Relaxed structures from a DFT study of Cu on Ga's site in GaAs (F-43m)

They can include metastable forms, forms that only their symmetry keeps from distorting, and reference structures, such as a clean host or a free molecule. Many lattices were held, and may come from another functional. Learned potentials proposed many of the starting structures, and made any amorphous part.

A supercell with the defect (108 As, 1 Cu and 107 Ga atoms, charge -2), relaxed in r2SCAN:
216
Lattice="0 0 -17.0037 17.0042 0 0 0 -17.0043 0" pbc="T T T"
Ga 5.668 -11.336 -16.998
Ga 11.336 -5.668 -16.999
Ga 2.803 -14.202 -16.949
Ga 14.202 -2.803 -16.95
As 1.358 -15.639 -15.646
As 7.081 -15.588 -15.589
As 12.773 -15.591 -15.59
As 9.922 -12.755 -15.587
As 15.591 -12.773 -15.59
As 4.255 -12.748 -15.589
As 1.416 -9.922 -15.588
As 7.087 -9.916 -15.586
As 12.755 -9.922 -15.587
As 4.248 -7.081 -15.588
As 9.916 -7.087 -15.586
As 15.588 -7.081 -15.588
As 12.748 -4.255 -15.589
As 1.411 -4.226 -15.593
As 7.081 -4.248 -15.588
As 4.226 -1.411 -15.593
As 9.922 -1.416 -15.588
As 15.639 -1.358 -15.646
Ga 2.799 -16.947 -14.205
Ga 0.055 -14.202 -14.201
Ga 5.663 -14.168 -14.168
Ga 11.352 -14.184 -14.183
Ga 14.184 -11.352 -14.183
Ga 2.836 -11.341 -14.168
Ga 8.504 -11.339 -14.172
Ga 0 -8.501 -14.174
Ga 5.664 -8.499 -14.173
Ga 11.339 -8.504 -14.172
Ga 8.499 -5.664 -14.173
Ga 14.168 -5.663 -14.168
Ga 2.818 -5.65 -14.186
Ga 5.649 -2.818 -14.186
Ga 11.341 -2.836 -14.168
Ga 16.947 -2.799 -14.205
Ga 14.202 -0.054 -14.201
Ga 8.501 0 -14.174
As 4.253 -15.588 -12.751
As 9.921 -15.587 -12.755
As 15.59 -15.59 -12.774
As 7.087 -12.752 -12.752
As 12.757 -12.757 -12.757
As 4.251 -9.916 -12.753
As 9.92 -9.92 -12.753
As 15.587 -9.921 -12.755
As 1.416 -7.081 -12.756
As 7.083 -7.083 -12.754
As 12.752 -7.087 -12.753
As 9.916 -4.251 -12.753
As 15.588 -4.253 -12.751
As 4.245 -4.246 -12.758
As 1.411 -1.411 -12.778
As 7.081 -1.416 -12.756
As 1.415 -12.748 -12.749
As 12.748 -1.415 -12.749
Ga 14.184 -14.184 -11.352
Ga 2.817 -2.818 -11.355
Ga -0.001 0.001 -11.358
Ga 5.667 -16.997 -11.337
Ga 2.836 -14.168 -11.341
Ga 8.504 -14.172 -11.339
Ga 0.005 -11.336 -11.336
Ga 5.667 -11.337 -11.337
Ga 11.341 -11.341 -11.34
Ga 2.831 -8.499 -11.34
Ga 8.502 -8.502 -11.338
Ga 14.172 -8.504 -11.339
Ga 5.662 -5.662 -11.342
Ga 11.337 -5.667 -11.337
Ga 16.997 -5.667 -11.337
Ga 8.499 -2.831 -11.34
Ga 14.168 -2.836 -11.342
Ga 11.336 -0.005 -11.336
As 1.415 -15.588 -9.924
As 7.087 -15.586 -9.917
As 12.755 -15.587 -9.922
As 4.251 -12.752 -9.917
As 9.92 -12.754 -9.92
As 15.587 -12.755 -9.922
As 1.418 -9.916 -9.917
As 7.085 -9.919 -9.919
As 12.754 -9.92 -9.92
As 4.25 -7.083 -9.921
As 9.919 -7.085 -9.919
As 15.586 -7.087 -9.917
As 7.083 -4.25 -9.921
As 12.752 -4.251 -9.917
As 1.416 -4.248 -9.923
As 4.248 -1.416 -9.923
As 9.916 -1.418 -9.917
As 15.588 -1.415 -9.924
Ga 0 -14.174 -8.502
Ga 5.665 -14.172 -8.5
Ga 11.34 -14.173 -8.503
Ga 2.832 -11.339 -8.5
Ga 8.502 -11.338 -8.502
Ga 14.172 -11.34 -8.503
Ga -0.001 -8.502 -8.502
Ga 5.666 -8.502 -8.502
Ga 11.338 -8.502 -8.502
Ga 2.831 -5.664 -8.506
Ga 8.502 -5.666 -8.502
Ga 14.172 -5.665 -8.5
Ga 0 -2.83 -8.503
Ga 5.664 -2.831 -8.506
Ga 11.339 -2.832 -8.5
Ga 2.83 0 -8.503
Ga 8.502 0.001 -8.502
Ga 14.174 0 -8.502
As 4.249 -15.587 -7.083
As 9.918 -15.587 -7.087
As 15.589 -15.589 -7.081
As 1.417 -12.755 -7.082
As 7.084 -12.754 -7.084
As 12.753 -12.753 -7.086
As 4.251 -9.92 -7.084
As 9.919 -9.919 -7.085
As 15.587 -9.918 -7.086
As 1.417 -7.087 -7.088
As 7.085 -7.085 -7.086
As 12.753 -7.084 -7.084
As 4.251 -4.251 -7.088
As 9.92 -4.251 -7.084
As 15.587 -4.249 -7.083
As 1.416 -1.416 -7.082
As 7.087 -1.418 -7.088
As 12.755 -1.417 -7.083
Ga 11.338 -16.999 -5.667
Ga 2.82 -14.184 -5.652
Ga 8.501 -14.173 -5.665
Ga 14.17 -14.17 -5.661
Ga 5.663 -11.341 -5.663
Ga 11.338 -11.338 -5.666
Ga 16.999 -11.338 -5.666
Ga 2.832 -8.504 -5.665
Ga 8.502 -8.502 -5.666
Ga 14.172 -8.501 -5.664
Ga 0.005 -5.668 -5.668
Ga 5.667 -5.667 -5.668
Ga 11.341 -5.663 -5.663
Ga 2.836 -2.836 -5.664
Ga 8.504 -2.832 -5.665
Ga 14.184 -2.82 -5.652
Ga 5.668 -0.005 -5.669
Ga 0.001 -0.001 -5.647
As 12.751 -15.59 -4.253
As 9.918 -12.753 -4.251
As 15.59 -12.751 -4.253
As 7.084 -9.921 -4.251
As 12.753 -9.918 -4.251
As 4.252 -7.087 -4.252
As 9.92 -7.084 -4.251
As 1.415 -4.255 -4.256
As 7.087 -4.252 -4.252
As 4.255 -1.416 -4.256
As 1.414 -15.591 -4.232
As 7.082 -15.587 -4.249
As 4.247 -12.757 -4.248
As 1.417 -9.922 -4.249
As 15.587 -7.083 -4.249
As 12.757 -4.247 -4.248
As 9.922 -1.417 -4.249
As 15.591 -1.414 -4.232
Ga 14.205 -16.953 -2.8
Ga 5.652 -14.184 -2.82
Ga 11.343 -14.17 -2.835
Ga 16.953 -14.205 -2.8
Ga 2.821 -11.352 -2.82
Ga 8.501 -11.34 -2.832
Ga 14.17 -11.343 -2.835
Ga 0 -8.503 -2.83
Ga 5.665 -8.504 -2.832
Ga 11.34 -8.501 -2.832
Ga 2.836 -5.663 -2.836
Ga 8.504 -5.666 -2.832
Ga 14.184 -5.652 -2.82
Ga 0.054 -2.803 -2.803
Ga 5.663 -2.836 -2.836
Ga 11.352 -2.821 -2.82
Ga 2.803 -0.055 -2.803
Ga 8.503 0 -2.83
As 4.23 -15.59 -1.415
As 9.923 -15.589 -1.416
As 15.646 -15.647 -1.359
As 1.414 -12.773 -1.414
As 7.082 -12.755 -1.417
As 12.751 -12.751 -1.414
As 4.249 -9.921 -1.417
As 9.918 -9.918 -1.418
As 15.589 -9.923 -1.416
As 1.416 -7.081 -1.416
As 7.087 -7.087 -1.418
As 12.755 -7.083 -1.417
As 4.254 -4.254 -1.416
As 9.921 -4.249 -1.417
As 15.59 -4.231 -1.415
As 1.359 -1.359 -1.366
As 7.081 -1.415 -1.417
As 12.773 -1.414 -1.414
Ga 14.205 -14.205 -0.052
Ga 2.8 -2.8 -0.057
Ga 8.503 -14.174 0
Ga 0.001 -11.357 0.001
Ga 11.338 -11.338 -0.006
Ga 2.83 -8.502 0
Ga 8.502 -8.502 -0.001
Ga 14.174 -8.503 0
Ga 5.667 -5.667 -0.007
Ga 0 -5.647 -0.001
Ga 8.501 -2.83 -0.001
Cu 0.002 -0.001 0
Ga 5.646 0 -0.001
Ga 11.357 -0.001 0
